Relaxed point defects in AlZn2SiPSe4 (C2221)

Each is one defect in a periodic cell, named by the atoms that it adds and removes. Nearby atoms may have rearranged, and its site needn't be the most stable one. Unless it was free, the lattice is the bulk crystal's, which may come from another functional.

Al in place of one Se atom (Al9P8Se31Si8Zn16, charge -3), loosely relaxed in r2SCAN:
72
Lattice="11.0603 0 0 5.5301 0 10.6145 -2.7651 -13.8186 0" pbc="T T T"
P 4.03 -13.768 0.044
Se 6.865 -11.111 0.165
Al 0.979 -10.858 0.484
Si 8.246 -12.593 1.283
Si 2.582 -12.409 1.343
Al 2.835 -6.941 1.278
Al 8.305 -6.917 1.289
Zn 0.015 -4.006 1.296
Zn 5.525 -3.994 1.308
Zn 8.246 -1.32 1.269
Zn 2.768 -1.227 1.311
Se 9.944 -11.145 2.296
Se 4.215 -11.142 2.514
Se 1.355 -8.361 2.556
Se 6.906 -8.374 2.582
P 9.697 -0.072 2.612
Se 4.095 -5.465 2.686
Se 9.632 -5.468 2.671
P 4.244 -0.053 2.709
Se 1.4 -2.687 2.841
Se 6.935 -2.739 2.858
Zn 2.768 -9.87 3.95
Zn 8.467 -9.874 3.885
Al 5.566 -6.906 3.939
Al 11.107 -6.879 3.947
Zn 0.044 -12.561 3.994
Zn 5.523 -12.572 3.967
Si 5.508 -1.324 4.002
Si 11.028 -1.268 3.966
Se 4.108 -2.759 5.143
Se 9.637 -2.694 5.117
Se 7.007 -5.453 5.203
Se 12.544 -5.441 5.245
P 9.571 -13.805 5.299
Se 4.229 -8.351 5.314
Se 9.795 -8.34 5.326
P 6.82 -0.035 5.318
Se 6.934 -11.119 5.404
Se 1.316 -11.111 5.51
Si 2.733 -12.552 6.627
Al 2.788 -6.935 6.602
Al 8.321 -6.913 6.594
Zn 5.548 -4.058 6.621
Zn 11.087 -3.978 6.62
Zn 13.819 -1.274 6.602
Si 8.264 -12.515 6.655
Zn 8.297 -1.259 6.679
Se 4.165 -11.161 7.723
Se 9.605 -11.08 7.809
Se 6.888 -8.317 7.851
Se 12.394 -8.335 7.895
P 6.931 -13.749 8.009
Se 4.077 -5.472 7.995
Se 9.629 -5.432 7.975
P 4.179 -0.003 7.969
Se 6.918 -2.727 8.142
Se 12.449 -2.644 8.16
Zn 13.836 -9.862 9.243
Al 5.575 -6.899 9.227
Zn 10.996 -12.512 9.285
Al 11.096 -6.836 9.265
Si 5.469 -1.307 9.295
Si 11.053 -1.196 9.311
Zn 5.544 -12.385 9.479
Zn 8.093 -9.878 9.548
Se 15.134 -2.78 10.392
Se 9.646 -2.675 10.402
Se 7.004 -5.477 10.549
Se 12.553 -5.409 10.539
Se 4.216 -8.34 10.603
Se 9.831 -8.303 10.607
P 6.774 -0.045 10.556

Al in place of one Se atom (Al9P8Se31Si8Zn16, charge +2, atomic moments summing to 0.5 μB), relaxed in r2SCAN:
72
Lattice="11.0603 0 0 5.5301 0 10.6145 -2.7651 -13.8186 0" pbc="T T T"
Se 4.227 -8.423 0.01
P 3.999 -13.75 0.056
Se 6.93 -11.112 0.198
Al 0.655 -10.38 0.798
Al 2.816 -6.946 1.249
Si 8.328 -12.566 1.268
Al 8.301 -6.974 1.313
Zn 0.025 -4.016 1.312
Zn 5.554 -4.037 1.309
Zn 8.285 -1.246 1.341
Si 2.664 -12.471 1.423
Zn 2.81 -1.329 1.351
Se 9.841 -11.155 2.424
Se 4.197 -11.103 2.47
Se 1.368 -8.497 2.524
Se 6.832 -8.401 2.552
P 7.037 -13.793 2.653
Se 4.065 -5.488 2.667
Se 9.623 -5.51 2.657
P 4.236 -0.056 2.715
Se 6.981 -2.732 2.84
Se 1.432 -2.726 2.858
Al 5.54 -6.895 3.946
Al 11.033 -6.932 3.942
Zn 5.544 -12.532 3.977
Zn 8.31 -9.713 3.968
Si 5.569 -1.341 4.003
Si 11.09 -1.288 3.979
Zn 0.074 -12.604 4.067
Zn 2.847 -9.863 4.051
Se 4.13 -2.737 5.124
Se 9.661 -2.684 5.114
Se 7.007 -5.464 5.204
Se 12.516 -5.508 5.187
Se 4.241 -8.346 5.345
P 6.86 -0.016 5.309
P 12.38 -0.013 5.337
Se 9.807 -8.406 5.356
Se 1.345 -11.107 5.536
Se 6.948 -11.109 5.451
Si 2.761 -12.564 6.618
Si 8.312 -12.523 6.639
Al 2.762 -6.939 6.605
Al 8.327 -6.915 6.574
Zn 5.548 -4.058 6.622
Zn 11.083 -4.027 6.613
Zn 8.311 -1.293 6.665
Zn 13.844 -1.32 6.658
Se 4.176 -11.072 7.672
Se 6.781 -8.331 7.791
Se 9.652 -11.105 7.858
Se 12.368 -8.38 7.869
P 6.999 -13.773 7.993
Se 9.61 -5.471 7.988
Se 4.039 -5.446 7.997
P 4.229 0.001 7.978
Se 6.957 -2.734 8.157
Se 12.473 -2.704 8.185
Zn 5.407 -12.532 9.145
Zn 13.801 -9.83 9.211
Zn 8.225 -9.647 9.179
Al 5.542 -6.852 9.212
Al 11.072 -6.908 9.241
Zn 11.05 -12.555 9.333
Si 5.554 -1.301 9.267
Si 11.068 -1.269 9.317
Se 9.66 -2.72 10.408
Se 15.189 -2.675 10.433
Se 6.996 -5.49 10.54
Se 12.534 -5.511 10.545
Se 4.284 -8.428 10.597
P 6.899 -0.016 10.608

Al in place of one Se atom (Al9P8Se31Si8Zn16, charge -2, atomic moments summing to 0.4 μB), loosely relaxed in r2SCAN:
72
Lattice="11.0603 0 0 5.5301 0 10.6145 -2.7651 -13.8186 0" pbc="T T T"
P 4.042 -13.794 0.044
Se 4.299 -8.294 0.009
Se 6.887 -11.114 0.177
Al 1.041 -10.944 0.35
Si 8.28 -12.583 1.275
Si 2.628 -12.435 1.336
Al 2.822 -6.941 1.288
Al 8.313 -6.923 1.291
Zn 0.017 -4.021 1.305
Zn 5.543 -4.006 1.314
Zn 8.259 -1.31 1.297
Zn 2.775 -1.244 1.316
Se 9.813 -11.152 2.339
Se 4.223 -11.132 2.503
Se 1.359 -8.351 2.589
Se 6.889 -8.357 2.586
P 9.729 -0.019 2.634
Se 4.091 -5.458 2.688
Se 9.628 -5.469 2.683
P 4.253 -0.051 2.695
Se 1.402 -2.695 2.844
Se 6.937 -2.726 2.868
Zn 8.395 -9.831 3.929
Zn 0.016 -12.578 3.974
Zn 5.527 -12.532 3.988
Zn 2.796 -9.857 3.967
Al 5.555 -6.895 3.952
Al 11.107 -6.876 3.954
Si 5.506 -1.323 4.01
Si 11.041 -1.275 3.971
Se 4.109 -2.762 5.145
Se 9.646 -2.709 5.106
Se 7.015 -5.44 5.196
Se 12.547 -5.442 5.241
P 9.575 -13.809 5.305
Se 4.241 -8.353 5.334
Se 9.797 -8.337 5.325
P 6.826 -0.027 5.316
Se 1.308 -11.114 5.487
Se 6.921 -11.102 5.464
Si 2.72 -12.554 6.61
Al 2.787 -6.934 6.603
Al 8.319 -6.906 6.585
Zn 5.549 -4.066 6.623
Zn 11.085 -4.002 6.615
Zn 13.803 -1.295 6.614
Si 8.278 -12.519 6.665
Zn 8.297 -1.271 6.668
Se 4.129 -11.151 7.7
Se 9.633 -11.081 7.796
Se 6.878 -8.297 7.834
Se 12.383 -8.331 7.887
P 6.943 -13.772 7.997
Se 4.07 -5.461 7.994
Se 9.621 -5.433 7.969
P 4.174 -0.005 7.959
Se 6.914 -2.72 8.156
Se 12.45 -2.68 8.158
Zn 13.835 -9.824 9.244
Al 5.573 -6.884 9.226
Zn 10.986 -12.515 9.285
Al 11.095 -6.835 9.265
Si 5.464 -1.32 9.29
Si 11.057 -1.222 9.302
Zn 5.504 -12.419 9.402
Zn 8.095 -9.793 9.508
Se 15.13 -2.785 10.407
Se 9.655 -2.689 10.411
Se 12.558 -5.415 10.548
Se 4.232 -8.334 10.609
Se 7.009 -5.471 10.552
P 6.79 -0.052 10.554

Al in place of one P atom (Al9P7Se32Si8Zn16, charge -2), relaxed in r2SCAN:
72
Lattice="11.0603 0 0 5.5301 0 10.6145 -2.7651 -13.8186 0" pbc="T T T"
Al -1.343 -13.815 0.008
Se -1.304 -8.383 0.026
Se 4.241 -8.324 0.056
Se 1.432 -11.069 0.212
Se 6.79 -11.026 0.216
Si 2.788 -12.545 1.328
Si 8.273 -12.496 1.329
Al 8.308 -6.973 1.329
Al 2.757 -6.92 1.319
Zn -0.034 -3.97 1.316
Zn 5.575 -4.005 1.309
Zn 8.336 -1.304 1.312
Zn 2.764 -1.343 1.398
Se 4.188 -11.136 2.508
Se 9.667 -11.018 2.502
Se 6.833 -8.371 2.615
Se 1.309 -8.344 2.608
P 6.94 -13.785 2.678
Se 9.602 -5.486 2.695
Se 4.079 -5.446 2.679
P 4.275 -0.034 2.657
Se 1.369 -2.792 2.937
Se 6.967 -2.702 2.862
Zn -0.01 -12.516 3.876
Zn 2.758 -9.807 3.987
Zn 8.298 -9.783 4.036
Al 5.524 -6.882 3.955
Al 11.059 -6.882 3.989
Si 5.58 -1.255 4.005
Si 11.025 -1.28 3.953
Zn 5.524 -12.554 4.058
Se 4.13 -2.7 5.065
Se 9.63 -2.689 5.139
P 9.614 -13.816 5.219
Se 6.985 -5.478 5.237
Se 4.231 -8.35 5.341
Se 12.522 -5.471 5.271
Se 9.766 -8.337 5.395
P 6.851 -0.009 5.389
Se 1.333 -11.131 5.464
Se 6.898 -11.112 5.546
Si 8.34 -12.566 6.6
Si 2.728 -12.541 6.649
Al 2.758 -6.957 6.634
Al 8.294 -6.919 6.642
Zn 5.526 -4.025 6.586
Zn 11.056 -4.007 6.628
Zn 13.811 -1.27 6.56
Zn 8.296 -1.303 6.728
Se 9.724 -11.121 7.746
Se 4.127 -11.043 7.674
Se 6.851 -8.355 7.916
Se 12.359 -8.359 7.915
P 4.179 -0.034 7.927
P 7.031 -13.777 7.954
Se 4.077 -5.484 7.98
Se 9.597 -5.445 8.018
Se 6.908 -2.793 8.114
Se 12.48 -2.681 8.119
Zn 5.537 -12.473 9.241
Zn 11.103 -12.515 9.292
Zn 13.791 -9.862 9.295
Zn 8.343 -9.801 9.288
Al 5.528 -6.889 9.288
Al 11.07 -6.869 9.283
Si 5.511 -1.317 9.288
Si 11.074 -1.263 9.287
Se 15.093 -2.796 10.39
Se 9.711 -2.733 10.404
P 9.634 -13.815 10.613
Se 6.966 -5.456 10.575
Se 12.551 -5.487 10.568

Al in place of one P atom (Al9P7Se32Si8Zn16, charge -1, atomic moments summing to 0.5 μB), relaxed in r2SCAN:
72
Lattice="11.0603 0 0 5.5301 0 10.6145 -2.7651 -13.8186 0" pbc="T T T"
Al -1.447 -13.815 0.002
Se -1.293 -8.37 0.042
Se 4.235 -8.329 0.049
Se 1.423 -11.061 0.232
Se 6.788 -11.021 0.214
Si 2.814 -12.522 1.338
Al 8.307 -6.963 1.334
Al 2.753 -6.929 1.325
Zn -0.03 -4.005 1.302
Zn 5.579 -4.039 1.343
Zn 2.94 -1.263 1.279
Zn 8.325 -1.302 1.316
Si 8.231 -12.453 1.38
Se 4.195 -11.099 2.503
Se 9.656 -11.008 2.529
Se 1.303 -8.354 2.614
Se 6.831 -8.37 2.613
P 1.516 -13.792 2.675
P 6.905 -13.766 2.692
Se 4.074 -5.462 2.695
Se 9.6 -5.473 2.701
Se 1.384 -2.65 2.784
Se 6.961 -2.699 2.869
Zn -0.007 -12.485 3.929
Si 11.028 -1.247 3.932
Zn 2.755 -9.798 4.001
Al 5.52 -6.902 3.97
Al 11.061 -6.875 3.986
Si 5.561 -1.267 3.998
Zn 5.497 -12.518 4.065
Zn 8.285 -9.748 4.06
Se 4.111 -2.713 5.046
Se 9.656 -2.696 5.093
P 9.599 -13.803 5.232
Se 6.993 -5.484 5.218
Se 12.534 -5.453 5.244
Se 4.231 -8.373 5.37
Se 9.775 -8.328 5.402
P 6.839 -0.015 5.373
Se 1.365 -11.127 5.518
Se 6.88 -11.102 5.565
Zn 13.783 -1.301 6.541
Si 8.322 -12.554 6.611
Al 2.755 -6.948 6.625
Al 8.293 -6.913 6.642
Zn 5.511 -4.065 6.56
Zn 11.062 -4.017 6.608
Si 2.736 -12.575 6.677
Zn 8.28 -1.344 6.679
Se 9.714 -11.12 7.749
Se 4.141 -11.171 7.837
Se 6.848 -8.352 7.915
Se 12.354 -8.356 7.901
P 4.138 -0.055 7.909
P 9.802 -0.03 7.933
Se 4.062 -5.476 7.982
Se 9.604 -5.439 8.009
Se 6.889 -2.813 8.091
Se 12.496 -2.717 8.116
Si 5.466 -1.355 9.229
Zn 5.71 -12.545 9.33
Zn 11.093 -12.517 9.289
Zn 8.336 -9.785 9.278
Zn 13.789 -9.806 9.311
Al 5.523 -6.883 9.281
Al 11.069 -6.869 9.28
Si 11.107 -1.294 9.276
Se 9.725 -2.755 10.393
Se 15.09 -2.794 10.393
P 9.63 -13.816 10.611
Se 6.977 -5.463 10.566
Se 12.547 -5.482 10.572

Al in place of one Zn atom (Al9P8Se32Si8Zn15, charge +1), relaxed in r2SCAN:
72
Lattice="11.0603 0 0 5.5301 0 10.6145 -2.7651 -13.8186 0" pbc="T T T"
P 1.318 -0.004 0
P 6.846 -0.002 0
Se 4.233 -8.357 0.051
Se -1.312 -8.346 0.053
Se 1.353 -11.113 0.203
Se 6.887 -11.113 0.2
Si 2.765 -12.534 1.325
Si 8.294 -12.54 1.324
Al 2.742 -6.94 1.285
Zn 0.003 -4.021 1.327
Al 5.531 -4.046 1.327
Zn 8.33 -1.295 1.291
Al 8.315 -6.946 1.363
Zn 2.737 -1.295 1.362
Se 4.172 -11.109 2.446
Se 9.692 -11.111 2.456
Se 6.819 -8.358 2.593
Se 1.307 -8.342 2.591
Se 4.089 -5.431 2.675
Se 9.599 -5.446 2.708
P 4.217 0 2.653
P 9.747 -0.003 2.653
Se 6.925 -2.743 2.816
Se 1.409 -2.718 2.868
Zn -0.01 -12.514 3.985
Zn 5.527 -12.516 3.972
Zn 2.758 -9.791 3.965
Zn 8.293 -9.789 3.989
Al 5.56 -6.887 4.004
Al 11.059 -6.882 3.983
Si 5.505 -1.281 3.99
Si 11.058 -1.28 3.98
Se 4.121 -2.718 5.111
Se 9.639 -2.704 5.092
Se 12.527 -5.455 5.247
Se 4.22 -8.346 5.343
Se 6.995 -5.446 5.266
P 6.843 -0.009 5.295
P 12.367 -0.004 5.311
Se 9.767 -8.361 5.364
Se 1.359 -11.109 5.504
Se 6.887 -11.121 5.509
Si 2.766 -12.537 6.628
Si 8.297 -12.541 6.643
Al 2.764 -6.927 6.631
Al 8.291 -6.947 6.63
Zn 11.059 -4.026 6.608
Zn 8.296 -1.304 6.631
Zn 13.827 -1.299 6.632
Zn 5.536 -4.026 6.657
Se 4.171 -11.106 7.755
Se 9.704 -11.107 7.76
Se 6.825 -8.362 7.906
Se 12.363 -8.342 7.915
Se 4.057 -5.451 8.017
Se 9.594 -5.45 7.993
P 4.222 -0.003 7.954
P 9.746 -0.013 7.969
Se 6.958 -2.706 8.173
Se 12.471 -2.719 8.155
Zn 5.527 -12.516 9.285
Zn 11.064 -12.515 9.277
Zn 8.285 -9.795 9.281
Zn 13.82 -9.792 9.288
Al 5.524 -6.881 9.28
Al 11.027 -6.886 9.262
Si 5.539 -1.277 9.28
Si 11.088 -1.279 9.275
Se 9.674 -2.743 10.448
Se 15.192 -2.713 10.397
Se 6.986 -5.446 10.553
Se 12.5 -5.432 10.592

Al in place of one Si atom (Al9P8Se32Si7Zn16, charge -1), relaxed in r2SCAN:
72
Lattice="11.0603 0 0 5.5301 0 10.6145 -2.7651 -13.8186 0" pbc="T T T"
Se -1.304 -8.36 0.028
P 6.849 -0.002 0.001
Se 6.817 -11.007 0.133
Se 4.217 -8.352 0.052
Se 1.358 -11.122 0.182
Si 2.76 -12.546 1.321
Al 8.293 -12.456 1.325
Al 8.296 -6.959 1.327
Al 2.759 -6.929 1.323
Zn -0.004 -4.021 1.329
Zn 5.54 -4.023 1.323
Zn 2.745 -1.294 1.292
Zn 8.309 -1.292 1.347
Se 4.163 -11.13 2.469
Se 9.773 -11.013 2.521
Se 6.834 -8.369 2.611
Se 1.303 -8.346 2.601
P 4.209 -0.008 2.644
Se 4.074 -5.459 2.694
Se 9.591 -5.469 2.696
P 9.723 -0.017 2.695
Se 1.389 -2.695 2.849
Se 6.932 -2.712 2.86
Zn 5.521 -12.556 4.005
Zn -0.022 -12.506 3.959
Zn 2.751 -9.799 3.98
Zn 8.328 -9.79 4
Al 5.534 -6.889 3.971
Al 11.055 -6.878 3.984
Si 5.517 -1.284 3.976
Si 11.023 -1.277 3.987
Se 4.104 -2.713 5.092
Se 9.652 -2.74 5.123
Se 12.52 -5.445 5.249
Se 6.982 -5.46 5.258
P 6.823 -0.017 5.321
P 12.372 -0.008 5.301
Se 4.225 -8.355 5.35
Se 9.763 -8.327 5.391
Se 1.355 -11.124 5.51
Se 6.88 -11.104 5.506
Si 2.759 -12.542 6.64
Si 8.291 -12.542 6.61
Al 2.762 -6.925 6.617
Al 8.293 -6.919 6.645
Zn 5.526 -4.014 6.616
Zn 11.066 -4.024 6.649
Zn 8.3 -1.314 6.629
Zn 13.832 -1.292 6.633
Se 4.175 -11.118 7.755
Se 9.695 -11.135 7.755
Se 6.832 -8.351 7.908
Se 12.358 -8.335 7.877
P 9.771 -0.016 7.942
Se 4.068 -5.454 7.992
Se 9.599 -5.45 8.025
P 4.227 -0.006 7.966
Se 6.942 -2.731 8.139
Se 12.487 -2.708 8.167
Zn 5.537 -12.558 9.26
Zn 11.088 -12.503 9.308
Zn 8.298 -9.8 9.28
Zn 13.796 -9.796 9.263
Al 5.522 -6.878 9.282
Al 11.06 -6.889 9.284
Si 5.561 -1.283 9.285
Si 11.071 -1.285 9.291
Se 9.663 -2.717 10.408
Se 15.194 -2.705 10.414
Se 6.984 -5.458 10.563
Se 12.523 -5.476 10.571
P 6.863 -0.015 10.565

Si in place of one Se atom (Al8P8Se31Si9Zn16, charge -2), relaxed in r2SCAN:
72
Lattice="11.0603 0 0 5.5301 0 10.6145 -2.7651 -13.8186 0" pbc="T T T"
P 4.065 -13.81 0.018
Se -1.305 -8.351 0.035
Se 4.253 -8.345 0
Se 6.887 -11.129 0.176
Si 1.162 -10.923 0.367
Si 2.633 -12.397 1.217
Si 8.291 -12.562 1.308
Al 2.798 -6.97 1.293
Al 8.302 -6.932 1.311
Zn 0.018 -4.026 1.306
Zn 5.534 -4.018 1.323
Zn 8.273 -1.306 1.296
Zn 2.784 -1.242 1.315
Se 4.203 -11.125 2.46
Se 9.68 -11.129 2.461
P 1.493 -13.814 2.643
Se 6.845 -8.352 2.594
Se 1.318 -8.342 2.609
P 9.741 -0.023 2.639
Se 4.071 -5.47 2.687
Se 9.616 -5.458 2.687
Se 1.423 -2.702 2.83
Se 6.944 -2.722 2.859
Zn 2.783 -9.844 3.933
Zn 0.014 -12.563 3.954
Zn 5.515 -12.521 3.957
Zn 8.284 -9.821 3.989
Al 5.534 -6.885 3.97
Al 11.083 -6.875 3.978
Si 5.521 -1.28 3.966
Si 11.064 -1.287 3.961
Se 4.128 -2.725 5.111
Se 9.66 -2.701 5.11
Se 6.996 -5.451 5.24
Se 4.225 -8.361 5.337
Se 9.766 -8.35 5.345
Se 12.54 -5.454 5.264
P 6.836 -0.011 5.303
P 12.363 -0.013 5.298
Se 1.348 -11.125 5.482
Se 6.883 -11.139 5.515
Si 2.764 -12.537 6.626
Al 2.782 -6.944 6.627
Al 8.295 -6.936 6.625
Zn 5.54 -4.029 6.636
Zn 11.081 -4.013 6.629
Zn 13.829 -1.303 6.622
Si 8.306 -12.547 6.651
Zn 8.301 -1.271 6.653
Se 9.711 -11.108 7.733
Se 4.169 -11.149 7.755
Se 6.886 -8.355 7.896
Se 12.378 -8.348 7.904
P 6.975 -13.799 7.98
Se 4.084 -5.472 8.007
Se 9.614 -5.45 7.984
P 4.217 -0.008 7.951
Se 6.943 -2.713 8.163
Se 12.472 -2.7 8.154
Zn 11.02 -12.546 9.269
Zn 13.846 -9.823 9.267
Al 5.565 -6.917 9.253
Al 11.069 -6.87 9.286
Si 5.525 -1.284 9.292
Si 11.079 -1.245 9.292
Zn 8.177 -10.011 9.437
Zn 5.668 -12.383 9.45
Se 9.667 -2.695 10.411
Se 15.178 -2.735 10.401
P 4.072 -13.811 10.573
Se 6.999 -5.481 10.558
Se 12.538 -5.439 10.558

Si in place of one Se atom (Al8P8Se31Si9Zn16, charge -1, atomic moments summing to 0.4 μB), relaxed in r2SCAN:
72
Lattice="11.0603 0 0 5.5301 0 10.6145 -2.7651 -13.8186 0" pbc="T T T"
P 4.061 -13.815 0.032
Se -1.291 -8.356 0.024
Se 4.283 -8.319 0.028
Si 1.32 -11.115 0.113
Se 6.891 -11.112 0.186
Si 8.292 -12.558 1.3
Si 2.697 -12.486 1.329
Al 2.799 -6.946 1.304
Al 8.31 -6.939 1.307
Zn 0.012 -4.018 1.316
Zn 5.541 -4.014 1.323
Zn 2.771 -1.289 1.328
Zn 8.288 -1.3 1.321
Se 9.731 -11.139 2.421
Se 4.195 -11.118 2.484
Se 1.329 -8.373 2.575
Se 6.854 -8.364 2.585
Se 4.082 -5.462 2.694
Se 9.625 -5.473 2.687
P 4.233 -0.029 2.674
P 9.75 0 2.656
Se 1.408 -2.705 2.862
Se 6.946 -2.717 2.865
Zn 0.003 -12.556 3.978
Zn 5.522 -12.52 3.989
Zn 2.788 -9.808 3.972
Zn 8.329 -9.801 3.962
Al 5.547 -6.89 3.964
Al 11.085 -6.901 3.958
Si 5.523 -1.299 3.992
Si 11.055 -1.278 3.986
Se 4.121 -2.728 5.127
Se 9.648 -2.71 5.106
Se 7.005 -5.451 5.228
Se 12.536 -5.466 5.238
P 9.591 -13.814 5.32
Se 9.787 -8.362 5.348
P 6.832 -0.014 5.317
Se 4.246 -8.356 5.351
Se 1.342 -11.116 5.49
Se 6.908 -11.11 5.492
Si 2.739 -12.549 6.628
Al 2.777 -6.941 6.617
Al 8.318 -6.919 6.604
Zn 5.542 -4.048 6.63
Zn 11.082 -4.017 6.615
Zn 13.816 -1.302 6.632
Si 8.29 -12.526 6.667
Zn 8.296 -1.293 6.653
Se 4.147 -11.138 7.734
Se 9.684 -11.088 7.776
Se 6.87 -8.318 7.869
Se 12.371 -8.346 7.897
P 6.952 -13.794 7.984
Se 4.072 -5.466 8
Se 9.615 -5.439 7.984
P 4.193 -0.005 7.968
Se 6.931 -2.722 8.165
Se 12.457 -2.694 8.164
Zn 11.016 -12.521 9.292
Zn 13.835 -9.801 9.262
Al 5.556 -6.888 9.257
Al 11.085 -6.85 9.27
Si 5.501 -1.305 9.286
Si 11.054 -1.248 9.295
Zn 5.5 -12.456 9.374
Zn 8.221 -9.772 9.399
Se 9.657 -2.704 10.411
Se 15.156 -2.739 10.409
Se 7.001 -5.466 10.564
Se 12.546 -5.438 10.562
P 6.814 -0.038 10.593

Si in place of one P atom (Al8P7Se32Si9Zn16, charge -1), relaxed in r2SCAN:
72
Lattice="11.0603 0 0 5.5301 0 10.6145 -2.7651 -13.8186 0" pbc="T T T"
Si -1.401 -13.814 0
Se -1.296 -8.367 0.043
Se 4.238 -8.345 0.055
Se 1.388 -11.095 0.198
Se 6.853 -11.068 0.209
Si 2.773 -12.539 1.323
Si 8.295 -12.525 1.32
Al 8.301 -6.954 1.327
Al 2.763 -6.93 1.322
Zn -0.014 -4.007 1.323
Zn 5.558 -4.013 1.317
Zn 2.752 -1.298 1.342
Zn 8.321 -1.302 1.314
Se 4.176 -11.119 2.476
Se 9.688 -11.074 2.48
Se 1.302 -8.352 2.599
Se 6.833 -8.365 2.608
P 6.966 -13.801 2.665
Se 4.077 -5.453 2.688
Se 9.596 -5.473 2.701
P 4.245 -0.016 2.653
Se 1.396 -2.741 2.888
Se 6.957 -2.702 2.858
Zn 0 -12.519 3.941
Zn 5.527 -12.53 4.011
Zn 2.759 -9.792 3.98
Zn 8.301 -9.789 4.004
Al 5.527 -6.883 3.969
Al 11.059 -6.883 3.982
Si 5.549 -1.273 3.989
Si 11.045 -1.281 3.967
Se 4.126 -2.71 5.087
Se 9.644 -2.7 5.12
Se 6.988 -5.469 5.247
P 4.075 -13.817 5.336
Se 12.521 -5.466 5.263
P 12.375 -0.001 5.274
Se 4.232 -8.357 5.352
Se 9.764 -8.349 5.376
Se 1.349 -11.116 5.49
Se 6.891 -11.106 5.525
Si 2.749 -12.536 6.645
Si 8.311 -12.55 6.618
Al 2.762 -6.947 6.632
Al 8.294 -6.93 6.636
Zn 5.537 -4.022 6.615
Zn 11.063 -4.016 6.632
Zn 13.824 -1.29 6.604
Zn 8.287 -1.302 6.667
Se 4.154 -11.079 7.726
Se 9.712 -11.122 7.757
Se 6.843 -8.359 7.912
Se 12.356 -8.356 7.905
P 4.207 -0.021 7.947
P 7.004 -13.806 7.952
Se 4.075 -5.471 7.992
Se 9.599 -5.454 8.011
Se 6.929 -2.745 8.142
Se 12.478 -2.698 8.146
Zn 5.523 -12.52 9.273
Zn 11.09 -12.52 9.293
Zn 8.319 -9.797 9.291
Zn 13.81 -9.809 9.29
Al 5.53 -6.885 9.286
Al 11.065 -6.876 9.285
Si 5.532 -1.293 9.299
Si 11.066 -1.275 9.286
Se 15.147 -2.754 10.4
Se 9.681 -2.716 10.414
P 9.619 -13.817 10.612
Se 6.983 -5.46 10.568
Se 12.537 -5.471 10.566

Si in place of one Zn atom (Al8P8Se32Si9Zn15, charge +2), loosely relaxed in r2SCAN:
72
Lattice="11.0603 0 0 5.5301 0 10.6145 -2.7651 -13.8186 0" pbc="T T T"
P 4.144 -13.805 0.02
P 1.294 -0.001 0
Se -1.275 -8.38 0.06
Se 4.231 -8.348 0.063
Se 1.397 -11.138 0.193
Se 6.877 -11.076 0.175
Zn 5.524 -4.147 1.232
Si 8.283 -12.497 1.271
Al 8.297 -6.978 1.324
Al 2.761 -6.922 1.326
Zn 2.768 -1.302 1.324
Si 8.287 -1.254 1.333
Si 2.783 -12.5 1.384
Zn 0 -4.15 1.418
Se 4.187 -11.075 2.477
Se 9.662 -11.129 2.461
P 6.919 -13.806 2.626
Se 1.297 -8.354 2.587
Se 6.805 -8.369 2.591
Se 9.55 -5.492 2.743
Se 4.08 -5.439 2.704
Se 7.039 -2.648 2.742
P 4.238 -0.001 2.652
Se 1.394 -2.713 2.842
Zn -0.004 -12.517 3.976
Zn 5.485 -12.479 4.015
Zn 2.755 -9.73 3.999
Zn 8.282 -9.738 3.986
Al 5.532 -6.882 3.986
Al 11.061 -6.902 3.993
Si 11.026 -1.343 3.985
Si 5.556 -1.226 3.998
Se 4.191 -2.724 5.042
Se 9.622 -2.731 5.135
Se 12.531 -5.458 5.242
Se 7.006 -5.444 5.236
P 4.1 -13.817 5.347
P 12.335 -0.012 5.261
Se 9.77 -8.374 5.379
Se 4.238 -8.347 5.378
Se 1.353 -11.109 5.495
Se 6.9 -11.13 5.501
Si 8.298 -12.553 6.639
Si 2.766 -12.508 6.634
Al 2.763 -6.923 6.64
Al 8.294 -6.938 6.624
Zn 5.538 -4.079 6.635
Zn 11.06 -4.087 6.634
Zn 13.819 -1.317 6.563
Zn 8.304 -1.314 6.696
Se 4.179 -11.104 7.766
Se 9.689 -11.123 7.776
Se 6.815 -8.354 7.89
Se 12.35 -8.364 7.877
P 4.195 -0.002 7.916
Se 9.583 -5.462 8.019
Se 4.061 -5.439 8.032
P 9.785 -0.014 8.005
Se 12.508 -2.736 8.129
Se 6.885 -2.725 8.221
Zn 5.53 -12.517 9.285
Zn 11.11 -12.481 9.251
Zn 8.293 -9.731 9.28
Zn 13.837 -9.731 9.262
Al 5.526 -6.886 9.287
Al 11.056 -6.9 9.269
Si 11.103 -1.344 9.275
Si 5.516 -1.225 9.259
Se 9.67 -2.709 10.416
Se 12.563 -5.493 10.526
Se 15.089 -2.626 10.538
Se 6.98 -5.437 10.559
